Relaxed structures from a DFT study of these cases:
- bis(cyclopentadienyl)dimethylhafnium adsorbed on a full inhibitor layer of 3-hexyne (bound by hexyne → C6H9* + ½ H2; 3.4 per nm²) on bare W(110)
- the reaction HfCp2Me2 → Hf(C5H5)2Me* + Me* (HfCp2Me2 = bis(cyclopentadienyl)dimethylhafnium) at a full inhibitor layer of 3-hexyne (bound by hexyne → C6H9* + ½ H2; 3.4 per nm²) on bare W(110)
- bis(cyclopentadienyl)dimethylhafnium adsorbed on a full inhibitor layer of 3-hexyne (bound by hexyne → C6H9* + ½ H2; 3.4 per nm²), less one molecule per cell, on bare W(110)
- the reaction HfCp2Me2 → Hf(C5H5)2Me* + Me* (HfCp2Me2 = bis(cyclopentadienyl)dimethylhafnium) at a full inhibitor layer of 3-hexyne (bound by hexyne → C6H9* + ½ H2; 3.4 per nm²), less one molecule per cell, on bare W(110)

They can include metastable forms and reference structures, such as a clean host or a free molecule. Learned potentials proposed many of the starting structures, and made any amorphous part.

A slab (C42H61HfW84, net moment 1 μB), relaxed in r2SCAN+rVV10 with the first 42 atoms held:
188
Lattice="12.9382 0 0 -5.9863 11.47 0 0 0 30" pbc="T T F"
W 3.862 0.273 6
W 11.586 0.819 6
W 6.373 1.365 6
W 1.159 1.912 6
W 8.883 2.458 6
W 3.669 3.004 6
W -1.545 3.55 6
W 6.179 4.096 6
W 0.965 4.643 6
W 8.69 5.189 6
W 3.476 5.735 6
W -1.738 6.281 6
W 5.986 6.827 6
W 0.772 7.374 6
W 8.497 7.92 6
W 3.283 8.466 6
W -1.931 9.012 6
W 5.793 9.558 6
W 0.579 10.104 6
W -4.635 10.651 6
W 3.09 11.197 6
W 0 0 8.235
W 7.724 0.546 8.235
W 2.51 1.092 8.235
W 10.235 1.639 8.235
W 5.021 2.185 8.235
W -0.193 2.731 8.235
W 7.531 3.277 8.235
W 2.317 3.823 8.235
W 10.042 4.37 8.235
W 4.828 4.916 8.235
W -0.386 5.462 8.235
W 7.338 6.008 8.235
W 2.124 6.554 8.235
W -3.09 7.101 8.235
W 4.635 7.647 8.235
W -0.579 8.193 8.235
W 7.145 8.739 8.235
W 1.931 9.285 8.235
W -3.283 9.832 8.235
W 4.441 10.378 8.235
W -0.772 10.924 8.235
W 8.889 2.434 10.442
W -1.743 6.302 10.436
W 8.515 7.921 10.442
W -4.633 10.657 10.442
W 3.857 0.283 10.472
W 11.56 0.796 10.483
W 6.361 1.363 10.478
W 1.157 1.928 10.498
W 3.665 3.014 10.493
W -1.546 3.558 10.459
W 6.164 4.091 10.482
W 0.972 4.66 10.48
W 8.688 5.175 10.458
W 3.469 5.717 10.495
W 5.989 6.82 10.484
W 0.779 7.378 10.465
W 3.304 8.462 10.518
W -1.922 9.031 10.482
W 5.81 9.56 10.459
W 0.58 10.098 10.477
W 3.07 11.179 10.479
W -0.258 2.754 12.629
W 7.577 3.285 12.629
W 10.036 4.373 12.581
W -0.413 5.469 12.62
W 7.344 6.015 12.642
W -3.102 7.071 12.619
W 7.119 8.744 12.611
W -3.304 9.858 12.638
W 0.056 0.044 12.702
W 7.751 0.513 12.657
W 2.503 1.089 12.68
W 10.199 1.675 12.651
W 5.039 2.182 12.71
W 4.86 4.922 12.706
W 2.162 6.558 12.742
W 4.66 7.645 12.695
W -0.592 8.19 12.652
W -0.757 10.967 12.749
W 2.327 3.766 12.796
W 1.876 9.261 12.764
W 4.466 10.38 12.761
C -1.643 9.549 14.096
C 6.201 10.165 14.138
C 9.41 0.414 14.243
C 6.109 3.384 14.222
C 0.413 4.097 14.199
C 6.665 4.696 14.225
C 1.18 5.3 14.16
C -2.366 8.331 14.184
C 2.843 10.58 14.199
C 5.557 8.896 14.256
C 2.505 2.277 14.585
H 3.345 1.595 14.779
C -0.917 10.458 14.947
C 6.859 11.168 14.945
H 2.896 3.206 15.023
C 1.823 6.282 14.989
H 1.621 1.963 15.126
C 5.574 2.431 15.116
H 7.683 6.35 15.116
C 2.339 9.579 15.085
H 6.104 1.489 15.16
H 2.966 8.698 15.158
H 0.029 10.015 15.2
H 1.194 7.106 15.313
H -4.145 10.279 15.3
H 12.163 0.399 15.414
H 10.662 1.709 15.403
H -0.248 2.453 15.426
H 10.782 4.048 15.366
C 7.395 5.326 15.415
H -3.073 6.698 15.383
C -0.06 3.529 15.534
H 8.352 4.801 15.512
H 3.741 5.456 15.507
C -2.693 7.716 15.542
C 9.812 1.034 15.576
H 8.361 2.63 15.619
H 5.026 7.277 15.558
C 5.572 8.221 15.624
H 6.621 7.938 15.767
H 3.572 0.277 15.86
C -4.948 10.77 15.856
C 2.858 5.871 16.003
H -0.651 7.178 16.003
H -3.517 8.28 15.994
C -1.32 4.197 16.06
C -1.579 11.11 16.127
H 10.174 0.237 16.234
H -1.171 5.266 16.179
C 8.729 1.842 16.278
H 0.741 3.616 16.279
H 1.466 0.171 16.358
C 4.879 2.817 16.394
H 4.544 3.851 16.374
C 1.722 9.936 16.419
H 1.128 10.845 16.39
C -1.504 7.653 16.494
H 7.88 1.224 16.565
H 4.026 2.191 16.65
H 3.176 6.724 16.609
H 7.663 10.074 16.642
H 5.118 0.236 16.7
H 2.479 5.109 16.694
C 6.739 5.392 16.792
H 5.701 5.72 16.755
H -1.186 8.642 16.81
H 1.098 9.131 16.817
H 5.474 10.031 16.831
H -1.988 10.366 16.822
C 5.123 8.999 16.854
H -1.6 3.774 17.029
H 4.043 9.015 16.956
H 9.136 2.3 17.184
H 5.587 2.716 17.227
H 2.514 10.118 17.156
H 6.771 4.419 17.278
H 12.029 1.374 17.434
H 7.291 6.097 17.419
H -1.755 7.074 17.386
H 5.53 8.528 17.753
H 0.842 5.077 18.34
H 2.6 0.063 18.516
C 12.087 1.286 18.508
H 3.346 4.103 18.538
H 7.202 10.836 18.803
H 3.739 1.339 18.962
C 12.68 0.214 19.232
C 2.791 0.868 19.23
H 11.014 3.104 19.23
C 1.293 4.644 19.221
C 2.623 4.168 19.338
C 11.528 2.181 19.456
Hf 1.076 2.22 19.711
H 2.96 0.369 20.204
C 0.68 4.515 20.494
C 12.505 0.468 20.615
C 11.791 1.681 20.749
C 2.823 3.731 20.66
H -0.331 4.801 20.74
H 3.725 3.276 21.042
C 1.617 3.925 21.385
H 6.863 11.312 21.425
H 11.516 2.153 21.68
H 1.464 3.725 22.434

A slab (C36H52HfW84), relaxed in r2SCAN+rVV10 with the first 42 atoms held:
173
Lattice="12.9382 0 0 -5.9863 11.47 0 0 0 30" pbc="T T F"
W 3.862 0.273 6
W 11.586 0.819 6
W 6.373 1.365 6
W 1.159 1.912 6
W 8.883 2.458 6
W 3.669 3.004 6
W -1.545 3.55 6
W 6.179 4.096 6
W 0.965 4.643 6
W 8.69 5.189 6
W 3.476 5.735 6
W -1.738 6.281 6
W 5.986 6.827 6
W 0.772 7.374 6
W 8.497 7.92 6
W 3.283 8.466 6
W -1.931 9.012 6
W 5.793 9.558 6
W 0.579 10.104 6
W -4.635 10.651 6
W 3.09 11.197 6
W 0 0 8.235
W 7.724 0.546 8.235
W 2.51 1.092 8.235
W 10.235 1.639 8.235
W 5.021 2.185 8.235
W -0.193 2.731 8.235
W 7.531 3.277 8.235
W 2.317 3.823 8.235
W 10.042 4.37 8.235
W 4.828 4.916 8.235
W -0.386 5.462 8.235
W 7.338 6.008 8.235
W 2.124 6.554 8.235
W -3.09 7.101 8.235
W 4.635 7.647 8.235
W -0.579 8.193 8.235
W 7.145 8.739 8.235
W 1.931 9.285 8.235
W -3.283 9.832 8.235
W 4.441 10.378 8.235
W -0.772 10.924 8.235
W 6.369 1.378 10.441
W -1.744 6.283 10.449
W 8.507 7.905 10.447
W 3.864 0.289 10.477
W 11.566 0.799 10.489
W 1.16 1.912 10.486
W 8.888 2.439 10.457
W 3.67 3.024 10.452
W -1.539 3.556 10.479
W 6.173 4.091 10.489
W 0.974 4.654 10.491
W 8.686 5.174 10.476
W 3.472 5.739 10.47
W 5.99 6.824 10.499
W 0.762 7.377 10.491
W 3.305 8.468 10.509
W -1.932 9.013 10.471
W 5.808 9.56 10.473
W 0.568 10.117 10.46
W -4.628 10.633 10.457
W 3.076 11.186 10.475
W 7.714 0.525 12.619
W 2.519 1.079 12.63
W 10.025 4.382 12.615
W -3.081 7.084 12.598
W -0.592 8.199 12.634
W 7.15 8.742 12.648
W -3.282 9.833 12.607
W -0.771 10.901 12.622
W 0.043 0.046 12.712
W 10.203 1.676 12.658
W 5.007 2.142 12.697
W -0.209 2.741 12.672
W 7.545 3.274 12.655
W 2.321 3.814 12.67
W 4.84 4.919 12.681
W -0.432 5.479 12.682
W 7.364 5.989 12.683
W 4.665 7.659 12.703
W 1.87 9.266 12.743
W 2.177 6.57 12.76
W 4.448 10.378 12.768
C 9.383 0.406 14.225
C 5.799 3.478 14.167
C 0.592 3.992 14.209
C 6.612 4.649 14.235
C 1.211 5.27 14.154
C 6.247 10.157 14.165
C 2.683 10.643 14.172
C 5.52 8.937 14.27
C 5.23 2.373 14.928
C 2.017 9.62 14.948
C 6.833 11.241 14.928
C 1.819 6.261 15.006
H 3.233 3.097 15.328
H 1.133 7.042 15.326
H -4.154 10.397 15.315
H 12.087 0.424 15.393
H 5.97 1.701 15.354
H 10.445 1.885 15.371
H -0.171 2.342 15.351
H 7.54 6.214 15.385
H 2.661 8.855 15.372
H 0.238 10.768 15.377
C 9.718 1.078 15.55
C 0.228 3.347 15.539
C 7.227 5.168 15.53
H 4.61 7.463 15.526
H 8.01 2.389 15.607
C 5.342 8.271 15.625
H 8.171 4.631 15.672
H 3.627 5.291 15.677
C 4.015 2.508 15.814
H -1.699 4.294 15.78
C 0.823 9.945 15.806
C -4.888 11.053 15.792
H 6.291 7.775 15.852
H 0.155 9.088 15.904
H 1.596 0.541 15.969
H 3.612 1.513 16.024
H 1.15 3.192 16.111
C 2.775 5.836 16.087
H -2.351 6.648 16.141
H 10.217 0.35 16.196
C 8.51 1.67 16.259
C -0.774 4.152 16.349
H -4.167 8.575 16.349
H -2.018 9.918 16.449
H 7.789 0.896 16.526
H -0.377 5.138 16.597
H 3.142 6.698 16.648
H 4.033 9.695 16.636
H 5.428 5.561 16.694
H 4.243 2.984 16.777
C 6.381 5.043 16.788
H 2.282 5.18 16.819
C 4.974 9.17 16.8
H 1.115 10.238 16.825
H -5.135 10.627 16.776
H 6.176 3.993 17.002
C -2.987 6.819 16.999
H 5.751 9.914 16.981
C -3.944 7.846 17.11
H 8.814 2.191 17.171
H -0.152 7.235 17.242
H -1.017 3.632 17.28
C -2.063 10.177 17.513
H 6.923 5.469 17.634
H -2.916 10.851 17.64
H 4.867 8.564 17.704
H -1.167 10.761 17.753
C -3.001 6.075 18.203
C -0.185 7.475 18.31
H -2.368 5.232 18.432
C 8.397 7.757 18.391
H 0.637 8.171 18.517
H 0.04 6.545 18.847
Hf -2.169 8.377 18.839
H 7.622 8.404 18.777
C 8.975 6.649 19.061
H 8.724 6.306 20.053
H -0.196 10.517 20.144
H -2.788 11.176 20.206
C -0.998 9.894 20.511
C -2.367 10.24 20.538
C -0.867 8.579 21.001
C -3.088 9.132 21.032
H 0.053 8.023 21.088
H -4.157 9.078 21.172
C -2.158 8.098 21.314
H -2.392 7.122 21.711

A slab (C36H52HfW84), relaxed in r2SCAN+rVV10 with the first 42 atoms held:
173
Lattice="12.9382 0 0 -5.9863 11.47 0 0 0 30" pbc="T T F"
W 3.862 0.273 6
W 11.586 0.819 6
W 6.373 1.365 6
W 1.159 1.912 6
W 8.883 2.458 6
W 3.669 3.004 6
W -1.545 3.55 6
W 6.179 4.096 6
W 0.965 4.643 6
W 8.69 5.189 6
W 3.476 5.735 6
W -1.738 6.281 6
W 5.986 6.827 6
W 0.772 7.374 6
W 8.497 7.92 6
W 3.283 8.466 6
W -1.931 9.012 6
W 5.793 9.558 6
W 0.579 10.104 6
W -4.635 10.651 6
W 3.09 11.197 6
W 0 0 8.235
W 7.724 0.546 8.235
W 2.51 1.092 8.235
W 10.235 1.639 8.235
W 5.021 2.185 8.235
W -0.193 2.731 8.235
W 7.531 3.277 8.235
W 2.317 3.823 8.235
W 10.042 4.37 8.235
W 4.828 4.916 8.235
W -0.386 5.462 8.235
W 7.338 6.008 8.235
W 2.124 6.554 8.235
W -3.09 7.101 8.235
W 4.635 7.647 8.235
W -0.579 8.193 8.235
W 7.145 8.739 8.235
W 1.931 9.285 8.235
W -3.283 9.832 8.235
W 4.441 10.378 8.235
W -0.772 10.924 8.235
W 6.368 1.381 10.438
W 3.865 0.287 10.477
W 11.566 0.801 10.491
W 1.161 1.911 10.487
W 8.89 2.443 10.458
W 3.668 3.022 10.452
W -1.538 3.556 10.481
W 6.172 4.092 10.489
W 0.972 4.654 10.493
W 8.685 5.176 10.479
W 3.47 5.738 10.466
W -1.745 6.282 10.451
W 5.989 6.825 10.498
W 0.761 7.377 10.49
W 8.506 7.904 10.45
W 3.307 8.468 10.505
W -1.932 9.011 10.47
W 5.809 9.561 10.475
W 0.571 10.116 10.459
W -4.627 10.632 10.459
W 3.078 11.187 10.473
W 7.721 0.537 12.608
W 2.519 1.079 12.635
W 10.027 4.382 12.622
W -3.083 7.085 12.601
W -0.593 8.195 12.632
W -3.281 9.834 12.606
W -0.768 10.9 12.616
W 0.045 0.045 12.708
W 10.202 1.676 12.667
W 5.004 2.137 12.697
W -0.211 2.743 12.68
W 7.548 3.283 12.662
W 2.317 3.809 12.673
W 4.833 4.915 12.67
W -0.425 5.477 12.683
W 7.361 5.995 12.689
W 4.664 7.662 12.7
W 7.145 8.741 12.656
W 1.864 9.268 12.735
W 2.179 6.572 12.755
W 4.442 10.387 12.771
C 5.829 3.464 14.138
C 9.36 0.412 14.248
C 0.589 4.004 14.217
C 6.561 4.687 14.23
C 1.238 5.269 14.155
C 6.242 10.169 14.173
C 2.67 10.646 14.156
C 5.499 8.956 14.261
C 5.294 2.363 14.929
C 1.921 9.681 14.931
C 6.84 11.26 14.922
C 1.857 6.257 15.005
H 0.128 10.869 15.161
H 6.068 1.7 15.317
H 1.171 7.03 15.35
H 12.106 0.475 15.36
H -0.262 2.42 15.395
H 4.909 7.266 15.412
H 2.498 8.907 15.432
H -4.23 10.285 15.405
H 10.311 1.854 15.543
H 3.329 3.091 15.454
H 7.498 6.173 15.468
C 9.551 1.063 15.617
C 0.193 3.406 15.559
C 6.946 5.232 15.597
H 3.704 5.311 15.628
C 5.17 8.314 15.594
H -1.666 4.484 15.733
C 0.73 10.141 15.728
H 1.712 0.542 15.789
H 8.618 1.595 15.837
C -4.868 11.091 15.777
C 4.157 2.538 15.904
H 8.716 4.03 15.89
H 4.266 8.779 15.997
H 0.081 9.306 15.994
H 1.104 3.217 16.14
H 6.026 5.485 16.138
C 2.846 5.833 16.062
H 3.777 1.559 16.21
H -1.808 7.649 16.181
H 7.255 8.172 16.196
H -2.134 9.385 16.165
C -0.772 4.288 16.335
C 7.784 4.262 16.415
H -3.421 8.237 16.522
H 7.244 3.327 16.577
H -0.32 5.254 16.573
H 3.208 6.695 16.624
C 6.281 8.393 16.637
H 4.799 11.015 16.576
C -2.36 8.453 16.693
H 1.033 10.637 16.662
C 9.884 0.124 16.774
H 4.467 3.073 16.814
H 2.384 5.153 16.791
H -5.131 10.855 16.817
H 3.086 10.891 16.96
H 6.333 9.39 17.073
H -1.079 3.807 17.267
H 8.03 4.686 17.39
H 6.092 7.68 17.443
H -2.756 5.743 17.496
H 10.047 0.703 17.686
H -0.672 11.222 17.814
H 0.557 7.161 17.876
H -3.327 11.012 17.905
H 0.992 8.837 18.223
C -2.702 6.1 18.511
C 0.426 7.979 18.597
C -2.651 10.776 18.71
C -1.246 10.89 18.666
H 8.282 7.143 18.762
Hf -1.769 8.407 18.861
H -0.679 5.455 19.17
C 9.232 6.843 19.181
C -1.609 5.954 19.389
H 0.91 7.653 19.525
C -0.728 10.457 19.905
C -3.008 10.259 19.973
H 0.315 10.409 20.175
H -4.012 10.06 20.315
C -3.235 7.14 20.478
C -1.931 6.612 20.601
C -1.814 10.057 20.716
H -3.766 7.698 21.233
H -1.292 6.69 21.469
H -1.748 9.676 21.724

A slab (C36H52HfW84), relaxed in r2SCAN+rVV10 with the first 42 atoms held:
173
Lattice="12.9382 0 0 -5.9863 11.47 0 0 0 30" pbc="T T F"
W 3.862 0.273 6
W 11.586 0.819 6
W 6.373 1.365 6
W 1.159 1.912 6
W 8.883 2.458 6
W 3.669 3.004 6
W -1.545 3.55 6
W 6.179 4.096 6
W 0.965 4.643 6
W 8.69 5.189 6
W 3.476 5.735 6
W -1.738 6.281 6
W 5.986 6.827 6
W 0.772 7.374 6
W 8.497 7.92 6
W 3.283 8.466 6
W -1.931 9.012 6
W 5.793 9.558 6
W 0.579 10.104 6
W -4.635 10.651 6
W 3.09 11.197 6
W 0 0 8.235
W 7.724 0.546 8.235
W 2.51 1.092 8.235
W 10.235 1.639 8.235
W 5.021 2.185 8.235
W -0.193 2.731 8.235
W 7.531 3.277 8.235
W 2.317 3.823 8.235
W 10.042 4.37 8.235
W 4.828 4.916 8.235
W -0.386 5.462 8.235
W 7.338 6.008 8.235
W 2.124 6.554 8.235
W -3.09 7.101 8.235
W 4.635 7.647 8.235
W -0.579 8.193 8.235
W 7.145 8.739 8.235
W 1.931 9.285 8.235
W -3.283 9.832 8.235
W 4.441 10.378 8.235
W -0.772 10.924 8.235
W 6.368 1.377 10.435
W 8.883 2.439 10.444
W 3.675 3.02 10.445
W 3.851 0.265 10.485
W 11.564 0.8 10.481
W 1.161 1.914 10.482
W -1.531 3.561 10.467
W 6.173 4.088 10.483
W 0.98 4.659 10.491
W 8.686 5.18 10.46
W 3.48 5.735 10.468
W -1.736 6.297 10.461
W 5.992 6.831 10.49
W 0.777 7.37 10.495
W 8.514 7.943 10.466
W 3.303 8.468 10.517
W -1.946 9.005 10.468
W 5.816 9.568 10.481
W 0.562 10.094 10.468
W -4.631 10.639 10.458
W 3.069 11.183 10.468
W 7.704 0.533 12.617
W 2.528 1.091 12.609
W 10.204 1.677 12.628
W 7.535 3.286 12.648
W 10.01 4.331 12.593
W -3.089 7.052 12.6
W -0.776 10.91 12.576
W 0.002 0.075 12.714
W 5.003 2.15 12.703
W -0.206 2.742 12.657
W 2.31 3.802 12.663
W 4.841 4.915 12.669
W -0.404 5.467 12.712
W 7.338 5.998 12.651
W 4.671 7.662 12.693
W -0.568 8.211 12.716
W 7.139 8.745 12.668
W 2.205 6.545 12.761
W 1.875 9.268 12.776
W 4.434 10.375 12.752
W -3.236 9.78 12.865
H -4.266 11.259 13.692
C 9.341 0.474 14.23
C 5.822 3.488 14.159
C 0.598 4.004 14.234
C 6.609 4.68 14.239
C 1.307 5.243 14.2
C 6.183 10.207 14.179
C 2.732 10.662 14.166
C -2.334 5.588 14.349
C 5.51 8.959 14.276
H -2.948 6.448 14.726
H 10.126 4.689 14.803
H -1.346 5.691 14.83
H -0.507 9.094 14.82
C 5.204 2.415 14.933
C -0.713 8.011 14.873
C 6.506 11.421 14.908
C 2.036 6.195 15.006
C 2.143 9.646 15.017
H 11.603 0.521 15.087
H -1.774 7.768 15.087
C -3.039 9.728 15.109
H -0.24 2.342 15.283
H 3.295 3.319 15.285
H 0.028 7.36 15.316
H 4.275 0.009 15.405
H 5.913 1.724 15.382
H 10.392 1.91 15.443
H 7.985 2.572 15.436
H 7.467 6.256 15.414
H 1.482 7.043 15.386
H 2.842 8.898 15.378
C -0.019 3.394 15.493
C 7.227 5.191 15.542
H 4.007 5.43 15.471
H 4.479 7.6 15.533
C 9.602 1.16 15.576
H -0.999 3.858 15.643
H 8.198 4.697 15.64
C 5.296 8.313 15.631
H 0.426 10.77 15.749
H 1.349 0.779 15.833
C 4 2.667 15.8
H 6.181 7.702 15.829
H 8.597 8.093 15.931
C -2.341 10.724 15.862
H 3.47 1.739 16.017
C 3.107 5.779 15.983
C 0.51 0.118 16.06
C -3.68 8.927 16.132
C 1.213 10.104 16.12
C 8.405 1.883 16.171
H 9.991 0.427 16.292
H -5.069 10.642 16.378
H 7.614 1.199 16.473
H 3.381 6.624 16.618
H 0.787 9.221 16.638
H 2.791 4.979 16.654
H 4.234 9.913 16.657
H 1.702 2.96 16.759
H 4.251 3.137 16.762
C 0.744 3.471 16.81
C 6.46 4.981 16.842
H 5.502 5.496 16.848
C 5.058 9.221 16.833
H -0.022 0.549 16.916
Hf -1.427 8.686 16.916
H 1.747 10.633 16.918
H 6.278 3.918 17.008
H 8.709 2.459 17.051
H 0.918 4.505 17.106
H -1.161 5.554 17.15
H 5.945 9.806 17.072
C -2.668 10.67 17.251
C -3.523 9.55 17.421
H 0.152 2.996 17.596
H 1.089 6.943 17.628
H 7.051 5.358 17.681
H 4.807 8.614 17.708
C -1.066 6.403 17.809
H -2.374 11.383 18.01
C 0.117 7.141 18.057
H -4.012 9.249 18.335
H -3.136 6.641 18.587
C -2.109 6.974 18.573
C -0.201 8.181 18.983
C -1.572 8.059 19.311
H 0.49 8.902 19.393
H -2.12 8.702 19.982

A slab (C36H52HfW84, net moment 0.9 μB), relaxed in r2SCAN+rVV10 with the first 42 atoms held:
173
Lattice="12.9382 0 0 -5.9863 11.47 0 0 0 30" pbc="T T F"
W 3.862 0.273 6
W 11.586 0.819 6
W 6.373 1.365 6
W 1.159 1.912 6
W 8.883 2.458 6
W 3.669 3.004 6
W -1.545 3.55 6
W 6.179 4.096 6
W 0.965 4.643 6
W 8.69 5.189 6
W 3.476 5.735 6
W -1.738 6.281 6
W 5.986 6.827 6
W 0.772 7.374 6
W 8.497 7.92 6
W 3.283 8.466 6
W -1.931 9.012 6
W 5.793 9.558 6
W 0.579 10.104 6
W -4.635 10.651 6
W 3.09 11.197 6
W 0 0 8.235
W 7.724 0.546 8.235
W 2.51 1.092 8.235
W 10.235 1.639 8.235
W 5.021 2.185 8.235
W -0.193 2.731 8.235
W 7.531 3.277 8.235
W 2.317 3.823 8.235
W 10.042 4.37 8.235
W 4.828 4.916 8.235
W -0.386 5.462 8.235
W 7.338 6.008 8.235
W 2.124 6.554 8.235
W -3.09 7.101 8.235
W 4.635 7.647 8.235
W -0.579 8.193 8.235
W 7.145 8.739 8.235
W 1.931 9.285 8.235
W -3.283 9.832 8.235
W 4.441 10.378 8.235
W -0.772 10.924 8.235
W 6.368 1.374 10.437
W 8.882 2.439 10.444
W 3.673 3.019 10.446
W 3.85 0.264 10.487
W 11.564 0.801 10.48
W 1.16 1.914 10.481
W -1.53 3.564 10.466
W 6.172 4.085 10.482
W 0.98 4.66 10.491
W 8.685 5.179 10.459
W 3.479 5.734 10.468
W -1.735 6.301 10.462
W 5.991 6.828 10.488
W 0.778 7.37 10.498
W 8.513 7.943 10.462
W 3.303 8.466 10.513
W -1.944 9.008 10.468
W 5.817 9.568 10.478
W 0.561 10.092 10.471
W -4.629 10.64 10.459
W 3.068 11.184 10.466
W 7.707 0.528 12.616
W 2.523 1.089 12.615
W 10.203 1.679 12.624
W 7.535 3.284 12.647
W 10.008 4.33 12.591
W -3.095 7.055 12.591
W -0.777 10.898 12.588
W 0.001 0.075 12.716
W 5.002 2.141 12.697
W -0.205 2.744 12.654
W 2.305 3.804 12.663
W 4.839 4.91 12.67
W -0.413 5.482 12.71
W 7.335 5.992 12.651
W 4.671 7.657 12.688
W -0.561 8.227 12.739
W 7.135 8.74 12.66
W 4.441 10.373 12.743
W 2.205 6.552 12.762
W 1.881 9.271 12.776
W -3.245 9.776 12.868
H -4.267 11.267 13.705
C 9.343 0.481 14.223
C 5.816 3.476 14.157
C 0.591 4.017 14.223
C 6.604 4.667 14.237
C 1.291 5.26 14.199
C 6.195 10.197 14.181
C 2.769 10.653 14.166
C -2.321 5.606 14.33
C 5.512 8.956 14.27
H -2.941 6.459 14.717
H 10.132 4.703 14.775
H -1.344 5.704 14.835
C 5.206 2.393 14.924
H -1.785 7.845 14.931
C -0.707 8.068 14.926
C 6.493 11.423 14.904
C 2.021 6.202 15.011
C 2.195 9.648 15.027
H 11.573 0.499 15.069
C -3.201 9.625 15.133
H -0.253 2.345 15.249
H -0.504 9.119 15.165
H 3.279 3.262 15.288
H 2.889 8.873 15.333
H 5.92 1.701 15.364
H 10.395 1.926 15.426
H 7.979 2.574 15.423
H 7.463 6.241 15.413
H 1.475 7.063 15.375
H -0.057 7.334 15.389
C -0.037 3.396 15.47
C 7.221 5.177 15.541
H 3.985 5.416 15.469
H 4.408 7.635 15.508
C 9.606 1.174 15.565
H -1.019 3.856 15.614
H 8.193 4.685 15.64
C 5.265 8.3 15.614
H -1.802 11.291 15.578
H 1.33 0.811 15.817
C 4 2.62 15.795
H 6.11 7.633 15.801
H 8.3 8.043 15.804
H 0.53 10.774 15.86
H 3.492 1.678 16.01
C 3.088 5.767 15.984
C -2.503 10.559 15.961
C 0.478 0.175 16.062
C -3.95 8.83 16.078
C 8.409 1.896 16.162
C 1.33 10.096 16.177
H 9.999 0.446 16.283
H -5.12 10.718 16.448
H 7.628 1.209 16.478
H 2.764 4.96 16.642
H 3.368 6.601 16.632
H 1.68 2.967 16.744
H 0.889 9.244 16.71
H 4.295 9.941 16.662
H 4.246 3.091 16.758
C 0.717 3.469 16.792
C 6.45 4.968 16.837
H 5.49 5.481 16.838
C 5.082 9.206 16.826
H -0.069 0.66 16.878
Hf -1.741 8.409 16.944
H 1.926 10.626 16.931
H 8.718 2.484 17.031
H 6.27 3.906 17.006
H 0.876 4.503 17.094
H 6.002 9.74 17.063
H -1.431 5.277 17.262
C -2.886 10.447 17.327
C -3.809 9.368 17.402
H 0.124 2.984 17.572
H 7.037 5.35 17.677
H 0.798 6.735 17.655
H 4.805 8.604 17.697
C -1.341 6.149 17.893
C -0.169 6.917 18.102
H -2.578 11.095 18.136
H -4.34 9.037 18.282
H 9.538 6.368 18.707
C -2.38 6.719 18.664
C -0.488 7.974 19.004
C -1.852 7.832 19.359
H 0.199 8.712 19.389
H -2.401 8.485 20.021
